Relaxed structures from a DFT study of CO adsorbed on amorphous Si3N4 with 4.3 NH2 and 4.3 NH per nm²

They can include metastable forms and reference structures, such as a clean host or a free molecule. Learned potentials proposed many of the starting structures, and made any amorphous part.

A slab (CH28N46OSi31), relaxed in r2SCAN+rVV10 with the first 39 atoms held:
107
Lattice="10.7284 0 0 0.5929 10.8538 0 0 0 26" pbc="T T F"
H 2.188 4.547 5
H 5.754 2.33 5.18
H 10.494 4.261 5.169
H 3.997 7.335 5.398
H 6.981 8.052 5.417
H 3.483 2.948 5.589
H 6.258 10.457 5.727
H 5.228 4.859 5.786
Si 1.007 4.577 5.898
H 1.956 8.568 6.009
H 10.335 1.802 6.179
N 3.734 6.919 6.282
Si 5.192 1.868 6.478
N 3.711 2.662 6.536
N 8.811 6.255 6.483
H 2.967 10.382 6.474
N 5.474 0.144 6.553
H 8.732 0.884 6.606
H 11.187 8.916 6.608
N 0.959 6.191 6.706
Si 7.428 7.49 6.714
N 8.138 0.096 6.828
Si 4.791 5.75 6.882
Si 2.231 7.385 6.867
N 10.335 8.554 7.019
N 1.193 3.546 7.276
Si 10.277 6.88 7.401
N 3.258 10.443 7.433
Si 10.619 2.415 7.501
N 6.178 6.616 7.522
Si 6.697 0.455 7.707
N 6.376 2.136 7.84
Si 2.889 3.427 7.774
Si 9.291 9.658 7.783
Si 8.696 4.95 7.914
N 7.897 8.588 7.904
N 9.094 3.269 7.985
N 3.942 4.813 8.137
N 2.371 7.853 8.543
Si 2.264 0.795 8.616
N 0.542 1.138 8.561
Si 3.486 9.261 8.629
Si 7.495 3.029 8.838
N 9.8 5.965 8.785
N 7.274 4.741 8.892
N 3.076 2.264 9
N 4.981 8.626 8.998
Si 6.639 8.919 9.04
Si 6.424 6.2 9.217
N 7.104 10.532 9.343
N 9.648 10.524 9.312
Si 3.918 5.096 9.822
N 3.43 10.559 9.807
Si 10.527 0.268 9.896
Si 1.965 7.068 10.103
N 7.032 7.592 10.105
N 5.012 6.282 10.246
N 2.295 5.344 10.277
Si 10.035 5.743 10.444
N 7.785 2.458 10.457
Si 8.428 10.341 10.507
Si 3.653 2.448 10.625
N 4.635 3.793 10.6
Si 4.707 7.944 10.614
N 0.969 9.683 10.61
N 10.522 4.107 10.805
N 11.111 7.05 10.761
N 3.038 7.994 11.139
N 4.74 1.268 11.241
N 10.48 1.357 11.267
Si 9.429 2.773 11.268
Si 4.378 10.704 11.264
Si 1.45 4.255 11.386
Si 10.643 8.576 11.421
N 8.968 8.866 11.362
Si 6.447 1.773 11.545
H 5.077 4.041 11.477
N 8.726 6.023 11.51
Si 7.929 7.515 11.543
N 2.224 2.699 11.589
N 5.259 9.276 11.592
Si 2.147 9.366 11.841
N 7.385 0.388 11.895
Si 1.267 1.396 12.228
H 8.588 5.322 12.23
N 2.944 10.833 12.315
H 5.787 9.122 12.444
H 7.862 10.677 12.723
N 6.201 2.825 12.867
N 9.003 3.22 12.895
N 0.864 8.807 12.876
N 1.511 4.954 12.965
N 7.082 7.678 13.05
H 1.036 5.836 13.1
H 6.862 3.527 13.158
H 5.318 2.849 13.348
H 6.484 6.914 13.335
H 8.521 2.494 13.415
H 9.847 3.442 13.415
H 0.997 8.127 13.61
H 1.314 4.318 13.727
O 4.52 5.869 13.748
N 0.774 1.809 13.837
H 7.689 7.919 13.823
C 3.629 6.52 14.001
H 10.693 1.284 14.148
H 1.513 1.653 14.513

A slab (CH28N46OSi31), relaxed in r2SCAN+rVV10 with the first 39 atoms held:
107
Lattice="10.7284 0 0 0.5929 10.8538 0 0 0 26" pbc="T T F"
H 2.188 4.547 5
H 5.754 2.33 5.18
H 10.494 4.261 5.169
H 3.997 7.335 5.398
H 6.981 8.052 5.417
H 3.483 2.948 5.589
H 6.258 10.457 5.727
H 5.228 4.859 5.786
Si 1.007 4.577 5.898
H 1.956 8.568 6.009
H 10.335 1.802 6.179
N 3.734 6.919 6.282
Si 5.192 1.868 6.478
N 3.711 2.662 6.536
N 8.811 6.255 6.483
H 2.967 10.382 6.474
N 5.474 0.144 6.553
H 8.732 0.884 6.606
H 11.187 8.916 6.608
N 0.959 6.191 6.706
Si 7.428 7.49 6.714
N 8.138 0.096 6.828
Si 4.791 5.75 6.882
Si 2.231 7.385 6.867
N 10.335 8.554 7.019
N 1.193 3.546 7.276
Si 10.277 6.88 7.401
N 3.258 10.443 7.433
Si 10.619 2.415 7.501
N 6.178 6.616 7.522
Si 6.697 0.455 7.707
N 6.376 2.136 7.84
Si 2.889 3.427 7.774
Si 9.291 9.658 7.783
Si 8.696 4.95 7.914
N 7.897 8.588 7.904
N 9.094 3.269 7.985
N 3.942 4.813 8.137
N 2.371 7.853 8.543
Si 2.264 0.795 8.616
N 0.542 1.138 8.561
Si 3.486 9.261 8.629
Si 7.495 3.029 8.838
N 9.8 5.965 8.785
N 7.274 4.741 8.892
N 3.076 2.264 9
N 4.981 8.626 8.998
Si 6.639 8.919 9.04
Si 6.424 6.2 9.217
N 7.104 10.532 9.343
N 9.648 10.524 9.312
Si 3.918 5.096 9.823
N 3.43 10.559 9.807
Si 10.528 0.268 9.896
Si 1.965 7.067 10.103
N 7.032 7.593 10.105
N 5.012 6.282 10.246
N 2.295 5.343 10.277
Si 10.035 5.743 10.444
N 7.785 2.458 10.457
Si 8.429 10.341 10.507
Si 3.653 2.448 10.625
N 4.635 3.792 10.6
Si 4.708 7.944 10.614
N 0.969 9.683 10.61
N 10.522 4.107 10.804
N 11.111 7.05 10.761
N 3.038 7.994 11.139
N 4.74 1.268 11.241
N 10.48 1.357 11.267
Si 9.43 2.773 11.268
Si 4.378 10.704 11.264
Si 1.45 4.255 11.386
Si 10.644 8.575 11.422
N 8.969 8.866 11.362
Si 6.448 1.773 11.544
H 5.078 4.039 11.477
N 8.726 6.023 11.51
Si 7.929 7.515 11.543
N 2.224 2.699 11.59
N 5.259 9.276 11.592
Si 2.147 9.366 11.841
N 7.385 0.388 11.895
Si 1.267 1.395 12.228
H 8.587 5.321 12.229
N 2.944 10.833 12.315
H 5.789 9.123 12.444
H 7.862 10.676 12.723
N 6.201 2.828 12.865
N 9.005 3.22 12.895
N 0.865 8.806 12.876
N 1.509 4.951 12.967
N 7.082 7.678 13.049
H 1.022 5.825 13.106
H 6.868 3.521 13.162
H 6.479 6.917 13.333
H 8.529 2.491 13.416
H 5.323 2.843 13.356
H 9.849 3.446 13.413
H 1.002 8.123 13.607
H 1.321 4.309 13.726
N 0.774 1.807 13.838
O 4.498 5.927 13.797
H 7.688 7.917 13.824
C 3.597 6.572 14.025
H 10.691 1.285 14.146
H 1.512 1.645 14.514

A slab (CH28N46OSi31), relaxed in r2SCAN+rVV10 with the first 39 atoms held:
107
Lattice="10.7284 0 0 0.5929 10.8538 0 0 0 26" pbc="T T F"
H 2.188 4.547 5
H 5.754 2.33 5.18
H 10.494 4.261 5.169
H 3.997 7.335 5.398
H 6.981 8.052 5.417
H 3.483 2.948 5.589
H 6.258 10.457 5.727
H 5.228 4.859 5.786
Si 1.007 4.577 5.898
H 1.956 8.568 6.009
H 10.335 1.802 6.179
N 3.734 6.919 6.282
Si 5.192 1.868 6.478
N 3.711 2.662 6.536
N 8.811 6.255 6.483
H 2.967 10.382 6.474
N 5.474 0.144 6.553
H 8.732 0.884 6.606
H 11.187 8.916 6.608
N 0.959 6.191 6.706
Si 7.428 7.49 6.714
N 8.138 0.096 6.828
Si 4.791 5.75 6.882
Si 2.231 7.385 6.867
N 10.335 8.554 7.019
N 1.193 3.546 7.276
Si 10.277 6.88 7.401
N 3.258 10.443 7.433
Si 10.619 2.415 7.501
N 6.178 6.616 7.522
Si 6.697 0.455 7.707
N 6.376 2.136 7.84
Si 2.889 3.427 7.774
Si 9.291 9.658 7.783
Si 8.696 4.95 7.914
N 7.897 8.588 7.904
N 9.094 3.269 7.985
N 3.942 4.813 8.137
N 2.371 7.853 8.543
Si 2.263 0.795 8.617
N 0.541 1.139 8.561
Si 3.485 9.261 8.629
Si 7.495 3.03 8.839
N 9.802 5.962 8.787
N 7.274 4.742 8.893
N 3.078 2.263 8.999
N 4.979 8.626 8.999
Si 6.638 8.918 9.038
Si 6.422 6.2 9.216
N 7.101 10.531 9.343
N 9.645 10.524 9.312
Si 3.916 5.097 9.822
N 3.427 10.559 9.808
Si 10.525 0.269 9.896
Si 1.964 7.069 10.1
N 7.029 7.592 10.103
N 5.01 6.283 10.244
N 2.291 5.346 10.268
Si 10.039 5.743 10.447
N 7.785 2.461 10.46
Si 8.425 10.339 10.507
Si 3.653 2.448 10.624
N 4.632 3.794 10.602
Si 4.705 7.943 10.616
N 0.965 9.682 10.606
N 10.528 4.111 10.82
N 11.111 7.053 10.76
N 3.034 7.995 11.139
N 4.74 1.268 11.241
N 10.479 1.357 11.269
Si 9.431 2.775 11.273
Si 4.377 10.705 11.265
Si 1.462 4.26 11.39
Si 10.639 8.577 11.419
N 8.963 8.863 11.363
Si 6.448 1.773 11.546
H 5.065 4.044 11.483
N 8.732 6.027 11.515
Si 7.923 7.511 11.541
N 2.224 2.697 11.585
N 5.254 9.275 11.596
Si 2.143 9.371 11.836
N 7.383 0.387 11.895
Si 1.266 1.398 12.227
H 8.576 5.318 12.223
N 2.942 10.834 12.315
H 5.808 9.134 12.434
H 7.863 10.674 12.724
N 6.199 2.829 12.866
N 9.003 3.215 12.901
N 0.858 8.817 12.872
N 1.578 4.97 12.958
N 7.048 7.655 13.034
H 1.156 5.88 13.084
H 6.873 3.511 13.173
H 6.353 6.944 13.233
H 8.533 2.48 13.418
H 5.325 2.835 13.363
H 9.846 3.442 13.419
H 0.968 8.16 13.631
H 1.36 4.359 13.735
N 0.778 1.819 13.835
H 7.644 7.759 13.846
C 4.006 6.66 13.89
H 10.708 1.285 14.158
H 1.525 1.681 14.507
O 3.296 7.237 14.55

A slab (CH28N46OSi31), relaxed in r2SCAN+rVV10 with the first 39 atoms held:
107
Lattice="10.7284 0 0 0.5929 10.8538 0 0 0 26" pbc="T T F"
H 2.188 4.547 5
H 5.754 2.33 5.18
H 10.494 4.261 5.169
H 3.997 7.335 5.398
H 6.981 8.052 5.417
H 3.483 2.948 5.589
H 6.258 10.457 5.727
H 5.228 4.859 5.786
Si 1.007 4.577 5.898
H 1.956 8.568 6.009
H 10.335 1.802 6.179
N 3.734 6.919 6.282
Si 5.192 1.868 6.478
N 3.711 2.662 6.536
N 8.811 6.255 6.483
H 2.967 10.382 6.474
N 5.474 0.144 6.553
H 8.732 0.884 6.606
H 11.187 8.916 6.608
N 0.959 6.191 6.706
Si 7.428 7.49 6.714
N 8.138 0.096 6.828
Si 4.791 5.75 6.882
Si 2.231 7.385 6.867
N 10.335 8.554 7.019
N 1.193 3.546 7.276
Si 10.277 6.88 7.401
N 3.258 10.443 7.433
Si 10.619 2.415 7.501
N 6.178 6.616 7.522
Si 6.697 0.455 7.707
N 6.376 2.136 7.84
Si 2.889 3.427 7.774
Si 9.291 9.658 7.783
Si 8.696 4.95 7.914
N 7.897 8.588 7.904
N 9.094 3.269 7.985
N 3.942 4.813 8.137
N 2.371 7.853 8.543
Si 2.263 0.795 8.616
N 0.541 1.139 8.561
Si 3.486 9.26 8.629
Si 7.496 3.029 8.837
N 9.8 5.964 8.787
N 7.275 4.741 8.894
N 3.077 2.262 8.998
N 4.98 8.625 8.999
Si 6.638 8.918 9.04
Si 6.424 6.201 9.217
N 7.103 10.531 9.343
N 9.647 10.525 9.311
Si 3.92 5.096 9.823
N 3.428 10.559 9.807
Si 10.528 0.267 9.895
Si 1.966 7.068 10.102
N 7.033 7.592 10.104
N 5.012 6.283 10.247
N 2.295 5.345 10.274
Si 10.035 5.743 10.448
N 7.786 2.456 10.456
Si 8.428 10.34 10.505
Si 3.655 2.449 10.622
N 4.636 3.791 10.596
Si 4.704 7.944 10.617
N 0.968 9.681 10.606
N 10.521 4.108 10.813
N 11.112 7.051 10.761
N 3.035 7.994 11.14
N 4.741 1.268 11.239
N 10.482 1.354 11.269
Si 9.432 2.77 11.27
Si 4.378 10.705 11.263
Si 1.454 4.257 11.384
Si 10.642 8.576 11.417
N 8.968 8.865 11.359
Si 6.45 1.77 11.539
H 5.102 4.015 11.469
N 8.729 6.028 11.517
Si 7.925 7.517 11.544
N 2.224 2.7 11.582
N 5.259 9.277 11.59
Si 2.147 9.368 11.836
N 7.386 0.385 11.897
Si 1.271 1.4 12.226
H 8.575 5.324 12.23
N 2.943 10.834 12.314
H 5.795 9.131 12.439
H 7.846 10.662 12.715
N 6.193 2.857 12.833
N 9.006 3.196 12.904
N 0.861 8.815 12.873
N 1.533 4.968 12.957
N 7.072 7.691 13.045
H 1.134 5.891 13.065
H 6.92 3.454 13.196
H 6.391 6.987 13.297
H 8.571 2.431 13.41
H 5.39 2.752 13.43
H 9.855 3.423 13.414
H 0.973 8.145 13.619
H 1.272 4.363 13.725
N 0.792 1.84 13.833
O 4.494 5.907 13.825
H 7.679 7.855 13.837
H 10.766 1.268 14.194
C 4.084 4.91 14.164
H 1.564 1.776 14.487

A slab (CH28N46OSi31), relaxed in r2SCAN+rVV10 with the first 39 atoms held:
107
Lattice="10.7284 0 0 0.5929 10.8538 0 0 0 26" pbc="T T F"
H 2.188 4.547 5
H 5.754 2.33 5.18
H 10.494 4.261 5.169
H 3.997 7.335 5.398
H 6.981 8.052 5.417
H 3.483 2.948 5.589
H 6.258 10.457 5.727
H 5.228 4.859 5.786
Si 1.007 4.577 5.898
H 1.956 8.568 6.009
H 10.335 1.802 6.179
N 3.734 6.919 6.282
Si 5.192 1.868 6.478
N 3.711 2.662 6.536
N 8.811 6.255 6.483
H 2.967 10.382 6.474
N 5.474 0.144 6.553
H 8.732 0.884 6.606
H 11.187 8.916 6.608
N 0.959 6.191 6.706
Si 7.428 7.49 6.714
N 8.138 0.096 6.828
Si 4.791 5.75 6.882
Si 2.231 7.385 6.867
N 10.335 8.554 7.019
N 1.193 3.546 7.276
Si 10.277 6.88 7.401
N 3.258 10.443 7.433
Si 10.619 2.415 7.501
N 6.178 6.616 7.522
Si 6.697 0.455 7.707
N 6.376 2.136 7.84
Si 2.889 3.427 7.774
Si 9.291 9.658 7.783
Si 8.696 4.95 7.914
N 7.897 8.588 7.904
N 9.094 3.269 7.985
N 3.942 4.813 8.137
N 2.371 7.853 8.543
Si 2.238 0.796 8.615
N 0.518 1.109 8.578
Si 3.479 9.264 8.629
Si 7.502 3.029 8.833
N 9.795 5.973 8.782
N 7.271 4.737 8.883
N 3.059 2.262 9.002
N 4.982 8.658 9.003
Si 6.644 8.915 9.032
Si 6.412 6.188 9.204
N 7.118 10.531 9.335
N 9.691 10.442 9.356
Si 3.902 5.111 9.823
N 3.372 10.552 9.816
Si 10.541 0.238 9.985
Si 1.956 7.093 10.114
N 7.016 7.574 10.076
N 5.001 6.292 10.228
N 2.284 5.37 10.29
N 7.813 2.469 10.449
Si 10.027 5.763 10.438
Si 8.413 10.33 10.514
Si 3.649 2.473 10.623
N 4.628 3.814 10.592
Si 4.724 7.95 10.607
N 11.09 7.091 10.748
N 10.521 4.142 10.796
N 0.894 9.695 10.951
N 3.053 8.007 11.124
N 4.768 1.292 11.191
Si 4.402 10.736 11.229
N 10.526 1.404 11.27
Si 9.464 2.789 11.268
Si 1.433 4.274 11.401
N 8.846 8.854 11.386
Si 6.474 1.798 11.525
H 5.094 4.03 11.47
N 8.709 6.026 11.501
Si 10.505 8.522 11.515
N 2.234 2.74 11.605
Si 7.842 7.481 11.55
N 5.286 9.301 11.571
N 7.409 0.416 11.891
Si 2.268 9.367 11.943
H 8.583 5.333 12.228
N 2.433 0.032 12.319
Si 1.311 1.41 12.276
H 5.541 9.111 12.532
H 7.874 10.709 12.72
N 6.225 2.916 12.8
N 9.097 3.219 12.917
N 1.293 4.886 13.015
N 6.935 7.485 13.018
H 0.987 5.846 13.123
H 7.041 3.368 13.192
N 10.887 8.37 13.232
H 9.865 3.758 13.312
H 6.537 6.618 13.35
H 8.897 2.433 13.525
H 5.505 2.716 13.478
C 1.472 8.638 13.532
H 2.096 4.737 13.612
H 7.28 8.026 13.796
N 0.852 1.516 13.914
H 10.316 7.96 13.965
H 0.385 2.318 14.3
H 1.499 1.109 14.572
O 2.002 8.435 14.615

A slab (H28N46Si31), relaxed in r2SCAN+rVV10 with the first 39 atoms held:
105
Lattice="10.7284 0 0 0.5929 10.8538 0 0 0 26" pbc="T T F"
H 2.188 4.547 5
H 5.754 2.33 5.18
H 10.494 4.261 5.169
H 3.997 7.335 5.398
H 6.981 8.052 5.417
H 3.483 2.948 5.589
H 6.258 10.457 5.727
H 5.228 4.859 5.786
Si 1.007 4.577 5.898
H 1.956 8.568 6.009
H 10.335 1.802 6.179
N 3.734 6.919 6.282
Si 5.192 1.868 6.478
N 3.711 2.662 6.536
N 8.811 6.255 6.483
H 2.967 10.382 6.474
N 5.474 0.144 6.553
H 8.732 0.884 6.606
H 11.187 8.916 6.608
N 0.959 6.191 6.706
Si 7.428 7.49 6.714
N 8.138 0.096 6.828
Si 4.791 5.75 6.882
Si 2.231 7.385 6.867
N 10.335 8.554 7.019
N 1.193 3.546 7.276
Si 10.277 6.88 7.401
N 3.258 10.443 7.433
Si 10.619 2.415 7.501
N 6.178 6.616 7.522
Si 6.697 0.455 7.707
N 6.376 2.136 7.84
Si 2.889 3.427 7.774
Si 9.291 9.658 7.783
Si 8.696 4.95 7.914
N 7.897 8.588 7.904
N 9.094 3.269 7.985
N 3.942 4.813 8.137
N 2.371 7.853 8.543
Si 2.261 0.795 8.616
N 0.539 1.137 8.561
Si 3.485 9.261 8.629
Si 7.496 3.029 8.838
N 9.803 5.959 8.787
N 7.274 4.74 8.891
N 3.076 2.261 8.997
N 4.979 8.626 9
Si 6.638 8.917 9.039
Si 6.424 6.199 9.215
N 7.101 10.531 9.343
N 9.643 10.52 9.316
Si 3.916 5.1 9.822
N 3.425 10.559 9.807
Si 10.524 0.268 9.897
Si 1.962 7.07 10.101
N 7.038 7.588 10.097
N 5.012 6.284 10.248
N 2.29 5.348 10.265
Si 10.04 5.742 10.45
N 7.788 2.461 10.458
Si 8.422 10.339 10.51
Si 3.653 2.449 10.621
N 4.631 3.795 10.596
Si 4.699 7.945 10.615
N 0.964 9.683 10.611
N 10.532 4.113 10.833
N 11.108 7.057 10.76
N 3.032 7.994 11.142
N 4.741 1.269 11.238
N 10.479 1.355 11.269
Si 9.435 2.775 11.274
Si 4.378 10.706 11.261
Si 1.471 4.264 11.397
Si 10.635 8.578 11.423
N 8.957 8.864 11.376
Si 6.448 1.777 11.541
H 5.078 4.03 11.475
N 8.726 6.021 11.511
Si 7.92 7.507 11.541
N 2.224 2.695 11.581
N 5.263 9.278 11.585
Si 2.144 9.369 11.838
N 7.383 0.392 11.898
Si 1.269 1.398 12.225
H 8.587 5.323 12.233
N 2.944 10.832 12.316
H 5.759 9.118 12.455
H 7.843 10.671 12.718
N 6.194 2.857 12.84
N 9.006 3.2 12.908
N 0.858 8.817 12.876
N 1.624 4.983 12.953
N 7.037 7.635 13.035
H 1.32 5.94 13.06
H 6.907 3.478 13.188
H 6.4 6.878 13.256
H 8.56 2.442 13.416
H 5.358 2.803 13.398
H 9.854 3.427 13.421
H 0.963 8.152 13.629
N 0.784 1.827 13.833
H 1.368 4.418 13.75
H 7.626 7.801 13.841
H 10.736 1.27 14.171
H 1.543 1.72 14.496
